Relaxed point defects in INa5O6 (C2/m)

Each is one defect in a periodic cell, named by the atoms that it adds and removes. Nearby atoms may have rearranged, and its site needn't be the most stable one. Unless it was free, the lattice is the bulk crystal's, which may come from another functional.

O in place of one I atom (I5Na30O37, charge +1), loosely relaxed in r2SCAN:
72
Lattice="0 -9.757 0 8.5869 -4.8785 -0.0099 -4.043 0 10.5077" pbc="T T T"
Na 2.74 -11.308 0.019
Na 2.745 -8.209 0.025
Na 8.581 -7.995 0.003
Na -0.002 -6.641 0.023
I 2.824 -4.884 0.049
O 4.168 -9.765 1.005
O 6.487 -11.129 1.068
O 6.489 -8.399 1.065
O 1.252 -4.875 1.102
O 3.577 -6.235 1.173
O 3.578 -3.528 1.17
O 0.805 -8.482 1.42
O 0.73 -1.19 1.401
O -0.043 -9.685 1.454
Na -0.868 -4.888 2.484
Na 4.702 -11.397 2.607
Na 4.7 -8.131 2.599
Na 1.843 -6.603 2.688
Na 1.849 -3.175 2.69
Na -0.965 -7.984 2.813
Na -0.968 -1.793 2.81
Na 1.755 -9.762 2.924
Na 4.383 -4.883 2.86
O 5.794 -13.3 4.102
O 0.055 -6.229 4.112
O 5.793 -6.225 4.098
O 0.058 -3.538 4.108
O 2.964 -11.125 4.173
O -0.472 -9.765 4.23
O 5.254 -9.765 4.209
O 2.966 -8.403 4.174
O 2.381 -4.885 4.196
Na 3.689 -12.994 5.245
Na 6.549 -11.36 5.239
Na 6.551 -8.165 5.231
Na 3.689 -6.531 5.244
I 0.8 -4.884 5.237
I 6.543 -4.887 5.242
I 3.708 -9.765 5.274
Na 0.818 -8.127 5.272
Na 0.813 -1.64 5.272
O 2.125 -9.763 6.314
O -0.743 -4.881 6.306
O 4.959 -4.883 6.262
O 1.553 -3.527 6.348
O 4.456 -11.107 6.412
O -1.296 -8.412 6.368
O 4.457 -8.424 6.411
O 1.553 -6.239 6.35
O -1.296 -1.36 6.367
Na 2.804 -4.884 7.584
Na 5.533 -12.862 7.719
Na -0.019 -9.768 7.718
Na 5.526 -6.688 7.698
Na 2.644 -11.42 7.812
Na 2.645 -8.103 7.811
Na -0.202 -6.513 7.904
Na -0.2 -3.257 7.9
Na 5.434 -9.764 8
O 3.792 -13.43 9.149
O -2.752 -9.788 9.143
O 3.774 -6.147 9.114
O 0.923 -11.111 9.336
O 0.922 -8.418 9.333
O 3.256 -9.764 9.413
O -1.973 -6.239 9.442
O -1.971 -3.524 9.441
O 0.357 -4.881 9.514
O 4.51 -4.914 9.615
Na 1.621 -6.537 10.447
I 1.681 -9.764 10.463
Na 1.61 -3.231 10.465

O in place of one I atom (I5Na30O37, charge -1, atomic moments summing to 1.6 μB), loosely relaxed in r2SCAN:
72
Lattice="0 -9.757 0 8.5869 -4.8785 -0.0099 -4.043 0 10.5077" pbc="T T T"
Na 5.724 -6.474 0.03
Na 5.733 -3.289 0.022
Na 2.703 -8.176 0.077
Na 0.021 -6.657 0.054
Na 0.024 -3.111 0.06
Na 2.704 -1.587 0.078
O 4.169 -9.758 0.974
O 6.488 -11.096 1.054
O 6.487 -8.422 1.053
O 3.614 -6.222 1.092
O 1.286 -4.882 1.051
O 3.617 -3.541 1.094
O 6.588 -4.88 1.326
O 0.94 -8.09 1.514
O 0.946 -1.675 1.511
Na -0.784 -4.882 2.46
Na 4.72 -11.403 2.579
Na -0.994 -8.198 2.585
Na 4.724 -8.124 2.587
Na 4.763 -4.881 2.616
Na -0.991 -1.572 2.578
Na 1.771 -9.762 2.673
Na 1.901 -6.516 2.679
Na 1.9 -3.249 2.681
O 5.826 -13.291 4.169
O 2.999 -11.116 4.162
O -0.443 -9.767 4.236
O 5.288 -9.767 4.207
O 2.998 -8.415 4.162
O 0.097 -6.211 4.159
O 5.825 -6.241 4.165
O 0.096 -3.561 4.159
O 2.418 -4.886 4.255
Na 0.86 -8.128 5.172
Na -1.989 -6.496 5.233
Na -1.988 -3.28 5.23
Na 0.86 -1.646 5.173
I -1.997 -9.768 5.275
I 3.73 -9.765 5.263
Na 3.722 -6.488 5.281
I 0.836 -4.886 5.284
Na 3.724 -3.287 5.284
O 2.145 -9.766 6.307
O -0.719 -4.887 6.344
O 5.042 -4.888 6.319
O 4.479 -11.108 6.407
O -1.228 -8.415 6.401
O 4.478 -8.421 6.406
O 1.584 -6.253 6.407
O 1.582 -3.521 6.407
O -1.227 -1.364 6.403
Na 0.084 -9.765 7.682
Na 5.562 -12.905 7.763
Na 2.668 -11.451 7.806
Na 2.661 -8.08 7.797
Na 5.565 -6.614 7.771
Na -0.236 -6.595 7.878
Na -0.239 -3.179 7.875
Na 5.369 -9.761 8.029
Na 2.326 -4.884 8.02
O 3.809 -13.407 9.154
O 3.824 -6.082 9.176
O 0.95 -11.114 9.311
O -2.743 -9.754 9.302
O 0.951 -8.403 9.31
O 3.273 -9.757 9.389
O -1.962 -6.235 9.377
O 0.35 -4.884 9.403
O -1.965 -3.526 9.376
O 4.486 -4.877 9.731
I 1.693 -9.761 10.441
I -1.201 -4.88 10.5

O in place of one I atom (I5Na30O37, charge -3, atomic moments summing to 3.4 μB), loosely relaxed in r2SCAN:
72
Lattice="0 -9.757 0 8.5869 -4.8785 -0.0099 -4.043 0 10.5077" pbc="T T T"
I 2.865 -4.885 0.007
Na 0.037 -3.086 0.047
Na 2.76 -11.344 0.099
Na 2.713 -8.205 0.084
O 6.507 -11.073 1.108
O 4.206 -9.733 1.078
O 6.508 -8.387 1.104
O 3.638 -6.225 1.112
O 1.311 -4.876 1.073
O 3.641 -3.541 1.105
O 6.54 -4.881 1.337
O 0.961 -8.047 1.548
O 0.992 -1.729 1.573
Na -0.719 -4.872 2.423
Na 7.587 -13.065 2.524
Na 7.6 -6.439 2.523
Na 4.748 -11.413 2.592
Na 1.857 -9.75 2.587
Na 4.745 -8.059 2.585
Na 4.758 -4.878 2.59
Na 1.926 -6.506 2.684
Na 1.953 -3.263 2.705
O 5.787 -13.279 4.148
O 3 -11.098 4.132
O 3.001 -8.38 4.127
O 5.8 -6.233 4.132
O 0.087 -3.556 4.143
O -0.472 -9.747 4.194
O 5.299 -9.735 4.172
O 0.086 -6.206 4.157
O 2.416 -4.881 4.274
I 3.743 -9.737 5.225
Na 0.847 -8.133 5.161
Na -2.007 -3.262 5.242
Na 0.846 -1.615 5.164
I -2.017 -0.002 5.248
Na -2.022 -6.488 5.264
Na 3.707 -6.486 5.326
I 0.812 -4.876 5.285
Na 3.716 -13.01 5.374
O 2.142 -9.732 6.245
O -0.744 -4.875 6.344
O 5.031 -4.904 6.302
O -1.232 -1.361 6.336
O 4.474 -11.058 6.358
O -1.251 -8.406 6.353
O 4.47 -8.408 6.376
O 1.554 -6.228 6.409
O 1.546 -3.516 6.384
Na 2.632 -11.344 7.812
Na 2.621 -8.105 7.813
Na -0.213 -9.758 7.906
Na -0.248 -6.594 7.903
Na -0.194 -3.173 7.923
Na -2.983 -1.617 7.943
Na -3.079 -8.285 8.027
Na 2.555 -4.832 7.99
Na 5.287 -9.779 8.084
O 3.536 -12.904 8.934
O 3.597 -6.553 8.976
O -1.975 -9.821 9.16
O 0.94 -11.069 9.381
O 3.26 -9.713 9.434
O 0.931 -8.393 9.377
O -1.95 -6.223 9.403
O 0.355 -4.887 9.405
O -1.952 -3.545 9.389
O 4.14 -5.473 9.697
Na 1.806 -13.038 10.424
Na 4.535 -11.603 10.492
I 1.697 -9.736 10.497
Na 1.731 -6.463 10.463

O in place of one I atom (I5Na30O37, charge -5, atomic moments summing to 1.7 μB), loosely relaxed in r2SCAN:
72
Lattice="0 -9.757 0 8.5869 -4.8785 -0.0099 -4.043 0 10.5077" pbc="T T T"
Na 0.015 -6.797 0.036
Na 2.625 -8.219 0.137
Na 0.052 -3.03 0.079
Na 2.651 -1.559 0.148
O 1.314 -4.871 1.039
O 6.512 -11.053 1.098
O 4.221 -9.728 1.075
O 6.512 -8.386 1.098
O 3.63 -6.212 1.086
O 3.626 -3.533 1.074
O 6.439 -4.855 1.332
O 0.978 -7.963 1.657
O 0.999 -1.818 1.664
Na 7.595 -13.134 2.431
Na 7.607 -6.331 2.391
Na -0.657 -4.872 2.381
Na 4.741 -11.451 2.539
Na 1.779 -9.752 2.509
Na 4.742 -8.026 2.549
Na 4.748 -4.869 2.585
Na 1.942 -6.446 2.689
Na 1.964 -3.317 2.712
O 3.031 -11.103 4.123
O 3.029 -8.391 4.12
O 5.747 -13.28 4.198
O -0.51 -9.753 4.19
O 5.324 -9.741 4.154
O 0.082 -6.188 4.199
O 5.763 -6.24 4.174
O 0.079 -3.579 4.184
O 2.418 -4.882 4.327
Na 0.845 -8.14 5.062
Na 0.846 -1.616 5.068
I 3.767 -9.743 5.208
Na -2.019 -6.493 5.27
I 0.797 -4.877 5.331
I 6.555 -4.887 5.255
Na -2.003 -3.264 5.25
Na 3.708 -13.011 5.431
Na 3.711 -6.495 5.352
O 2.135 -9.741 6.203
O -1.239 -8.403 6.344
O 5.031 -4.909 6.346
O -1.218 -1.37 6.332
O 4.483 -11.053 6.352
O 4.474 -8.42 6.374
O 1.56 -6.239 6.435
O -0.754 -4.879 6.394
O 1.54 -3.51 6.412
Na 2.629 -11.305 7.805
Na 2.594 -8.142 7.777
Na -0.201 -9.753 7.908
Na -0.228 -6.617 7.94
Na 2.632 -4.821 8.015
Na -0.18 -3.128 7.956
Na -2.951 -1.584 8.021
Na 5.247 -9.797 8.122
Na -3.057 -8.314 8.107
O 3.546 -12.835 8.877
O 3.573 -6.657 8.905
O -1.908 -9.811 9.158
O 0.959 -11.062 9.375
O 3.267 -9.696 9.425
O 0.948 -8.375 9.367
O -1.947 -6.221 9.379
O 0.347 -4.878 9.374
O -1.96 -3.542 9.357
O 4.103 -5.579 9.678
Na 1.86 -13.054 10.407
I 1.703 -9.724 10.483
Na 1.767 -6.42 10.471
I -1.18 -4.878 10.494

O in place of one I atom (I5Na30O37, charge -7, atomic moments summing to 1.7 μB), loosely relaxed in r2SCAN:
72
Lattice="0 -9.757 0 8.5869 -4.8785 -0.0099 -4.043 0 10.5077" pbc="T T T"
Na 8.574 -11.61 0.019
Na 2.565 -8.247 0.086
Na 0.037 -3.097 0.085
Na 2.623 -1.512 0.08
O 4.194 -9.717 1.035
O 1.313 -4.866 1.049
O 6.483 -11.061 1.098
O 6.494 -8.386 1.099
O 3.614 -6.214 1.086
O 3.615 -3.523 1.081
O 6.411 -4.879 1.34
O 0.914 -7.991 1.569
O 0.969 -1.768 1.577
Na 7.574 -13.15 2.413
Na 7.595 -6.337 2.393
Na 4.706 -11.414 2.554
Na 1.767 -9.728 2.557
Na 4.719 -8.057 2.579
Na 4.71 -4.871 2.606
Na 7.55 -9.759 2.652
Na 1.899 -6.52 2.696
Na 1.919 -3.251 2.717
O 2.973 -11.259 4.016
O 5.509 -9.754 4.018
O 2.975 -8.218 4.012
O 5.798 -6.235 4.143
O 5.787 -13.285 4.151
O -0.477 -9.754 4.156
O 0.093 -6.197 4.225
O 0.082 -3.564 4.212
O 2.429 -4.879 4.303
Na 0.901 -11.349 5.115
Na 0.906 -8.159 5.103
I -2.002 -9.76 5.239
I 3.778 -9.748 5.212
Na 6.549 -8.15 5.28
Na -2.031 -6.491 5.279
Na 3.737 -6.53 5.328
I 0.835 -4.876 5.336
Na 3.734 -12.973 5.368
O -1.217 -8.396 6.306
O 5.036 -4.892 6.293
O -1.205 -1.368 6.299
O 1.952 -9.751 6.359
O -0.718 -4.879 6.412
O 1.57 -3.519 6.431
O 4.615 -11.186 6.459
O 4.608 -8.269 6.529
O 1.589 -6.229 6.457
Na 2.7 -11.326 7.799
Na -0.112 -9.753 7.826
Na 2.669 -8.161 7.771
Na -0.211 -6.638 7.938
Na -3.08 -8.241 8.022
Na 2.709 -4.836 8
Na -0.176 -3.11 7.954
Na -3.001 -1.593 7.965
Na 5.325 -9.775 8.051
O 3.546 -12.882 8.943
O -1.903 -9.789 9.049
O 3.549 -6.641 8.976
O 0.968 -11.071 9.372
O 0.971 -8.367 9.361
O -1.943 -6.209 9.379
O 0.347 -4.873 9.384
O -1.951 -3.531 9.373
O 3.28 -9.708 9.456
O 4.103 -5.665 9.862
Na 1.863 -13.065 10.422
I 1.697 -9.728 10.474
Na 1.744 -6.429 10.484
I -1.187 -4.873 10.503

O in place of one I atom (I5Na30O37, charge +2, atomic moments summing to 0.9 μB), loosely relaxed in r2SCAN:
72
Lattice="0 -9.757 0 8.5869 -4.8785 -0.0099 -4.043 0 10.5077" pbc="T T T"
I 2.818 -4.883 0.045
O 4.159 -9.765 1.019
O 6.487 -11.129 1.07
O 6.485 -8.401 1.072
O 1.242 -4.881 1.103
O 3.566 -6.24 1.165
O 3.568 -3.527 1.165
O -0.034 -9.739 1.441
O 0.728 -8.581 1.404
O 0.701 -1.158 1.407
Na -0.89 -4.887 2.502
Na 4.709 -11.399 2.622
Na 4.708 -8.136 2.624
Na 1.888 -6.542 2.715
Na 1.893 -3.231 2.72
Na 1.861 -9.764 2.908
Na -1.032 -7.859 2.856
Na 4.39 -4.885 2.854
Na -1.032 -1.914 2.857
O 5.773 -13.296 4.101
O -0.487 -9.764 4.133
O 0.068 -6.226 4.102
O 5.774 -6.23 4.1
O 0.068 -3.542 4.099
O 2.976 -11.128 4.171
O 5.258 -9.765 4.218
O 2.974 -8.397 4.17
O 2.394 -4.886 4.214
I 0.807 -4.883 5.247
I 6.546 -4.885 5.216
Na 3.695 -12.995 5.262
Na 6.541 -11.353 5.264
I 3.714 -9.762 5.286
Na 6.541 -8.172 5.264
Na 0.825 -8.127 5.254
Na 3.695 -6.53 5.26
Na 0.827 -1.642 5.252
O 2.116 -9.761 6.297
O -1.267 -8.42 6.33
O -0.743 -4.883 6.3
O 4.987 -4.883 6.276
O -1.266 -1.35 6.329
O 4.45 -11.107 6.422
O 4.451 -8.418 6.422
O 1.554 -6.244 6.353
O 1.555 -3.525 6.353
Na 2.807 -4.884 7.584
Na 5.56 -12.857 7.709
Na 0.025 -9.763 7.684
Na 5.56 -6.665 7.71
Na 2.616 -11.415 7.795
Na 2.618 -8.103 7.794
Na -0.202 -6.497 7.89
Na -0.201 -3.269 7.89
Na 5.43 -9.764 7.988
O 3.789 -13.422 9.174
O -2.762 -9.763 9.234
O 3.785 -6.106 9.174
O 0.914 -11.111 9.343
O 0.914 -8.416 9.341
O 3.24 -9.761 9.409
O -1.986 -6.242 9.443
O -1.988 -3.524 9.442
O 0.344 -4.885 9.51
O 4.476 -4.884 9.645
Na 4.514 -11.437 10.469
Na -1.212 -11.345 10.476
I 1.669 -9.764 10.461
Na -1.209 -8.18 10.477
Na 4.51 -8.083 10.469
Na 1.579 -6.545 10.468
Na 1.581 -3.228 10.467

O in place of one I atom (I5Na30O37, charge -2, atomic moments summing to 2.5 μB), loosely relaxed in r2SCAN:
72
Lattice="0 -9.757 0 8.5869 -4.8785 -0.0099 -4.043 0 10.5077" pbc="T T T"
Na 8.558 -11.546 0.02
I 2.861 -4.916 0.017
Na 2.654 -8.221 0.065
Na 0.041 -3.143 0.063
Na 2.711 -1.637 0.087
O 4.137 -9.731 1.013
O 6.455 -11.061 1.084
O 6.458 -8.387 1.085
O 3.624 -6.253 1.133
O 1.294 -4.904 1.067
O 3.61 -3.558 1.12
O 6.586 -4.851 1.335
O 0.91 -8.071 1.531
O 0.943 -1.722 1.573
Na -0.799 -4.875 2.465
Na 7.563 -13.031 2.586
Na 4.694 -11.399 2.563
Na 1.793 -9.752 2.628
Na 4.694 -8.073 2.561
Na 7.571 -6.438 2.571
Na 4.768 -4.87 2.601
Na 1.893 -6.521 2.693
Na 1.906 -3.28 2.7
O 2.98 -11.089 4.143
O 2.987 -8.386 4.142
O 5.783 -13.273 4.182
O -0.477 -9.729 4.233
O 5.284 -9.738 4.171
O 0.085 -6.211 4.18
O 5.804 -6.23 4.16
O 0.087 -3.56 4.159
O 2.415 -4.887 4.261
I 3.734 -9.739 5.236
Na 0.844 -8.121 5.202
Na -1.987 -3.279 5.222
Na 0.847 -1.616 5.169
I 6.556 -14.632 5.263
Na 3.716 -13.002 5.308
Na -2.017 -6.477 5.273
Na 3.714 -6.496 5.271
I 0.831 -4.877 5.294
O 2.145 -9.712 6.279
O 5.009 -4.914 6.328
O 4.466 -11.071 6.365
O -1.281 -8.408 6.414
O 4.485 -8.412 6.388
O 1.597 -6.225 6.421
O -0.717 -4.873 6.36
O 1.582 -3.514 6.385
O -1.23 -1.352 6.365
Na -2.95 -1.908 7.738
Na 2.614 -11.345 7.798
Na -0.126 -9.752 7.824
Na 2.675 -8.024 7.839
Na 2.87 -4.836 7.803
Na -3.055 -8.166 7.946
Na -0.186 -6.554 7.922
Na -0.131 -3.231 7.953
Na 5.291 -9.829 8.093
O 3.574 -12.867 8.946
O 3.924 -6.365 9.085
O -2.597 -10.028 9.246
O 0.889 -11.06 9.349
O 0.901 -8.375 9.343
O 3.223 -9.697 9.412
O -1.944 -6.268 9.401
O 0.365 -4.907 9.449
O -1.946 -3.586 9.38
O 4.62 -5.198 9.658
Na 1.803 -13.031 10.42
I 1.66 -9.727 10.473
Na 1.769 -6.439 10.463

O in place of one I atom (I5Na30O37, charge -4, atomic moments summing to 0.9 μB), loosely relaxed in r2SCAN:
72
Lattice="0 -9.757 0 8.5869 -4.8785 -0.0099 -4.043 0 10.5077" pbc="T T T"
Na 8.564 -11.629 -0.005
I 2.874 -4.901 0.001
Na 2.606 -8.234 0.123
Na 0.061 -3.079 0.072
Na 2.67 -1.593 0.142
O 6.49 -11.037 1.106
O 4.192 -9.713 1.053
O 6.492 -8.366 1.095
O 3.648 -6.233 1.119
O 1.322 -4.9 1.053
O 3.641 -3.554 1.092
O 6.49 -4.793 1.361
O 0.887 -7.997 1.608
O 0.972 -1.802 1.619
Na -0.692 -4.848 2.396
Na 4.713 -11.408 2.545
Na 7.601 -6.357 2.451
Na 7.54 -13.006 2.551
Na 1.725 -9.76 2.554
Na 4.719 -8.041 2.551
Na 4.744 -4.86 2.612
Na 1.9 -6.496 2.686
Na 1.945 -3.303 2.699
O 3.007 -11.091 4.122
O 5.307 -9.731 4.146
O 3.003 -8.381 4.117
O 5.79 -6.231 4.146
O 5.758 -13.273 4.191
O -0.491 -9.731 4.195
O 0.073 -6.203 4.191
O 0.082 -3.575 4.177
O 2.41 -4.893 4.298
Na 0.842 -8.135 5.144
Na 0.852 -1.613 5.113
I 3.754 -9.735 5.204
Na -1.994 -3.266 5.232
Na -2.025 -6.485 5.272
Na 3.71 -6.493 5.326
I 0.803 -4.883 5.317
I -2.022 -0.002 5.259
Na 3.706 -13.011 5.4
O 2.148 -9.727 6.226
O 4.479 -11.05 6.339
O 5.031 -4.924 6.323
O -1.213 -1.366 6.322
O -1.253 -8.406 6.363
O 4.483 -8.413 6.364
O 1.567 -6.237 6.43
O -0.747 -4.883 6.381
O 1.547 -3.52 6.398
Na 2.638 -11.314 7.81
Na 2.635 -8.11 7.796
Na -0.209 -9.755 7.906
Na -0.215 -6.609 7.935
Na -2.923 -1.667 7.931
Na 2.659 -4.828 7.989
Na -0.171 -3.172 7.953
Na 5.273 -9.822 8.105
Na -3.076 -8.315 8.064
O 3.546 -12.86 8.897
O 3.652 -6.604 8.934
O -1.957 -9.857 9.143
O 0.943 -11.05 9.371
O 3.259 -9.688 9.435
O 0.937 -8.363 9.353
O -1.931 -6.248 9.398
O 0.369 -4.898 9.407
O -1.946 -3.572 9.371
O 4.314 -5.583 9.662
Na 1.839 -13.012 10.399
I 1.688 -9.71 10.481
Na 1.786 -6.417 10.469

O in place of one I atom (I5Na30O37, charge -6, atomic moments summing to 0.9 μB), relaxed in r2SCAN:
72
Lattice="0 -9.757 0 8.5869 -4.8785 -0.0099 -4.043 0 10.5077" pbc="T T T"
Na -0.002 -6.778 0.015
Na 2.601 -8.221 0.131
Na 0.058 -2.968 0.104
Na 2.587 -1.549 0.188
O 1.302 -4.871 1.033
O 6.502 -11.032 1.11
O 4.203 -9.707 1.087
O 6.497 -8.363 1.1
O 3.618 -6.211 1.099
O 3.605 -3.527 1.077
O 6.415 -4.826 1.329
O 0.962 -7.952 1.653
O 1.004 -1.82 1.788
Na 7.579 -13.13 2.409
Na 7.592 -6.283 2.366
Na -0.666 -4.843 2.384
Na 4.722 -11.457 2.506
Na 1.789 -9.732 2.506
Na 4.736 -7.986 2.532
Na 4.741 -4.857 2.587
Na 1.934 -6.446 2.691
Na 1.972 -3.36 2.73
O 3.054 -11.103 4.093
O 5.343 -9.726 4.128
O 3.04 -8.369 4.096
O 5.727 -13.275 4.219
O -0.52 -9.738 4.18
O 0.078 -6.201 4.205
O 5.758 -6.242 4.184
O 0.074 -3.598 4.204
O 2.43 -4.9 4.338
Na 0.859 -1.62 4.988
Na 0.844 -8.147 5.053
I 3.773 -9.738 5.182
Na -2.018 -6.494 5.269
I 0.802 -4.894 5.349
I 6.556 -4.884 5.26
Na -1.995 -3.267 5.261
Na 3.714 -6.497 5.385
Na 3.708 -13.006 5.481
O 2.123 -9.742 6.165
O 4.492 -11.036 6.33
O -1.235 -8.4 6.349
O -1.199 -1.374 6.32
O 4.481 -8.423 6.359
O 1.552 -6.263 6.448
O -0.759 -4.896 6.411
O 5.04 -4.92 6.364
O 1.543 -3.531 6.431
Na 2.552 -8.191 7.74
Na 2.584 -11.266 7.777
Na -0.219 -9.755 7.918
Na -0.218 -6.623 7.966
Na -0.158 -3.139 7.984
Na -2.923 -1.621 8.029
Na -3.053 -8.325 8.136
Na 2.808 -4.809 8.052
Na 5.189 -9.824 8.16
O 3.582 -12.726 8.815
O 3.569 -6.764 8.782
O -1.913 -9.83 9.169
O 0.94 -11.047 9.392
O 3.237 -9.675 9.434
O 0.923 -8.361 9.37
O -1.944 -6.222 9.384
O 0.348 -4.876 9.385
O -1.965 -3.546 9.358
O 4.163 -5.794 9.678
Na 1.931 -13.041 10.364
Na 1.827 -6.39 10.436
I 1.687 -9.708 10.489
I -1.182 -4.878 10.498

O in place of one I atom (I5Na30O37, charge -8, atomic moments summing to 0.9 μB), loosely relaxed in r2SCAN:
72
Lattice="0 -9.757 0 8.5869 -4.8785 -0.0099 -4.043 0 10.5077" pbc="T T T"
Na 8.552 -11.606 -0.003
I 2.864 -4.873 -0.004
Na 2.555 -8.252 0.087
Na 0.044 -3.013 0.112
Na 2.56 -1.508 0.131
O 4.186 -9.713 1.049
O 1.317 -4.864 1.043
O 6.476 -11.046 1.109
O 6.484 -8.372 1.101
O 3.614 -6.22 1.082
O 3.622 -3.529 1.079
O 6.372 -4.865 1.35
O 0.905 -7.964 1.576
O 1.001 -1.796 1.715
Na 7.557 -13.147 2.398
Na 7.604 -6.302 2.368
Na 4.707 -11.435 2.536
Na 1.765 -9.713 2.565
Na 4.725 -8.038 2.567
Na -0.993 -4.856 2.633
Na 4.692 -4.877 2.621
Na 1.906 -6.507 2.696
Na 1.97 -3.289 2.754
O 5.531 -9.754 4
O 2.98 -8.177 3.974
O 3.041 -11.285 4.051
O 5.774 -13.283 4.167
O -0.491 -9.738 4.152
O 0.094 -6.196 4.227
O 5.796 -6.233 4.152
O 0.095 -3.582 4.227
O 2.434 -4.892 4.335
Na 0.9 -11.359 5.051
Na 0.908 -8.157 5.076
I -2.003 -9.759 5.242
I 3.813 -9.754 5.19
Na -2.015 -6.489 5.272
Na -2.017 -3.27 5.286
Na 3.74 -12.979 5.431
Na 3.741 -6.54 5.355
I 0.827 -4.888 5.358
O 1.894 -9.767 6.325
O -1.219 -8.392 6.309
O 5.047 -4.896 6.308
O -1.195 -1.366 6.292
O 4.643 -11.15 6.424
O -0.725 -4.887 6.429
O 1.571 -3.538 6.444
O 4.647 -8.267 6.533
O 1.577 -6.244 6.46
Na 2.625 -8.223 7.718
Na 2.669 -11.266 7.767
Na -0.117 -9.757 7.826
Na -0.206 -6.648 7.951
Na -0.156 -3.092 7.972
Na -3.01 -1.608 7.975
Na 5.287 -9.776 8.085
Na -3.099 -8.255 8.062
Na 2.778 -4.825 8.059
O 3.529 -12.775 8.883
O 3.498 -6.76 8.858
O -1.891 -9.807 9.047
O 0.947 -11.056 9.389
O 0.943 -8.364 9.366
O -1.94 -6.207 9.376
O 0.347 -4.873 9.38
O -1.945 -3.533 9.375
O 3.258 -9.691 9.464
O 4.071 -5.799 9.767
Na 1.9 -13.057 10.394
I 1.684 -9.715 10.482
Na 1.779 -6.416 10.456

Na in place of one O atom (I6Na31O35, charge +1), loosely relaxed in r2SCAN:
72
Lattice="0 -9.757 0 8.5869 -4.8785 -0.0099 -4.043 0 10.5077" pbc="T T T"
I 0.169 -9.759 0.037
Na 0.011 -6.474 0.015
Na 0.013 -3.286 0.016
O 1.343 -4.88 1.023
O 3.644 -6.241 1.1
O 7.215 -4.88 1.092
O 3.644 -3.524 1.101
O 6.511 -11.178 1.167
O 0.98 -8.439 1.189
O 6.51 -8.343 1.167
O 0.979 -1.321 1.19
Na 3.098 -9.745 1.905
Na 7.548 -12.904 2.578
Na 7.525 -9.758 2.626
Na 1.83 -6.557 2.576
Na 7.548 -6.612 2.579
Na 1.831 -3.201 2.575
Na 4.916 -11.751 2.732
Na 4.918 -7.765 2.733
Na 4.493 -4.882 2.737
Na 1.177 -9.76 3.096
O 2.964 -11.081 3.903
O 2.962 -8.432 3.907
O 5.268 -9.758 4.001
O 5.761 -13.303 4.135
O 0.093 -6.232 4.12
O 5.761 -6.215 4.136
O 2.41 -4.88 4.145
O 0.093 -3.527 4.118
O -0.543 -9.758 4.232
I 3.719 -9.759 5.091
Na -1.992 -6.497 5.231
Na 3.658 -6.508 5.233
I 0.859 -4.879 5.228
Na -1.992 -3.263 5.231
Na 3.659 -3.252 5.232
Na 0.772 -8.094 5.328
I 6.501 -4.88 5.275
Na 0.77 -1.665 5.328
O 2.146 -9.758 6.113
O 4.457 -11.092 6.216
O 4.456 -8.425 6.216
O 1.63 -6.218 6.348
O -0.7 -4.879 6.3
O 4.944 -4.879 6.336
O 1.63 -3.541 6.347
O -1.317 -8.412 6.38
O -1.317 -1.348 6.381
Na -2.888 -4.881 7.715
Na 2.697 -11.339 7.808
Na 2.697 -8.177 7.809
Na 2.858 -4.879 7.829
Na -0.257 -9.759 7.936
Na -2.99 -8.074 7.891
Na -0.067 -6.526 7.894
Na -0.065 -3.234 7.895
Na -2.99 -1.687 7.891
O 0.934 -11.177 9.279
O 0.932 -8.342 9.28
O -1.915 -6.199 9.32
O -1.913 -3.562 9.32
O 3.961 -13.3 9.426
O 3.96 -6.218 9.426
O -2.291 -9.76 9.494
O 3.218 -9.759 9.465
O 0.428 -4.881 9.452
Na -1.124 -7.977 10.307
Na -1.124 -1.783 10.313
Na 1.778 -13.038 10.471
I 1.657 -9.76 10.497
Na 1.777 -6.481 10.472
I -1.15 -4.881 10.472

Na in place of one O atom (I6Na31O35, charge +3), loosely relaxed in r2SCAN:
72
Lattice="0 -9.757 0 8.5869 -4.8785 -0.0099 -4.043 0 10.5077" pbc="T T T"
Na 5.806 -6.417 0.007
Na 5.806 -3.345 0.006
I 0.138 -9.759 0.064
O 1.375 -4.879 1.005
O 6.332 -11.045 1.102
O 6.325 -8.478 1.105
O 3.678 -6.242 1.089
O 7.192 -4.881 1.14
O 3.678 -3.517 1.09
O 0.947 -8.433 1.205
O 0.947 -1.327 1.206
Na 3.217 -9.754 2.046
Na 1.831 -6.531 2.6
Na 1.832 -3.229 2.6
Na -0.978 -8.084 2.711
Na 4.517 -4.879 2.748
Na -0.977 -1.677 2.714
Na 4.847 -11.835 2.8
Na 7.347 -9.76 2.802
Na 4.846 -7.679 2.799
Na 1.184 -9.761 3.094
O 2.922 -11.087 3.938
O 5.206 -9.757 3.93
O 2.92 -8.428 3.939
O 0.072 -6.235 4.104
O 0.071 -3.523 4.102
O 5.781 -13.306 4.152
O 5.781 -6.21 4.151
O 2.392 -4.88 4.158
O -0.528 -9.758 4.277
I 3.691 -9.758 5.105
Na 3.65 -6.486 5.239
I 0.833 -4.878 5.219
Na 3.651 -3.273 5.238
Na 0.767 -8.1 5.321
Na -2.017 -6.515 5.263
I 6.505 -4.881 5.31
Na -2.017 -3.245 5.262
Na 0.766 -1.66 5.321
O 4.465 -11.089 6.199
O 2.145 -9.758 6.175
O 4.464 -8.427 6.198
O -0.739 -4.878 6.264
O 4.936 -4.879 6.345
O -1.321 -8.406 6.419
O 1.596 -6.222 6.357
O 1.597 -3.537 6.357
O -1.32 -1.355 6.42
Na 2.697 -11.476 7.659
Na 2.697 -8.04 7.658
Na -2.925 -4.879 7.727
Na -0.173 -6.464 7.806
Na -0.17 -3.293 7.806
Na 5.55 -12.977 7.876
Na 5.549 -6.54 7.875
Na 2.778 -4.881 7.862
Na -0.362 -9.76 7.958
O 3.426 -9.754 9.333
O -1.884 -6.201 9.318
O -1.884 -3.556 9.316
O 0.941 -11.057 9.416
O 0.933 -8.468 9.421
O 0.456 -4.881 9.423
O 3.911 -13.291 9.464
O -2.324 -9.759 9.513
O 3.911 -6.227 9.463
I 1.919 -9.761 10.314
Na -1.202 -7.974 10.364
Na -1.202 -1.786 10.365
Na -3.869 -6.534 10.501
I -1.113 -4.878 10.457
Na -3.866 -3.225 10.5
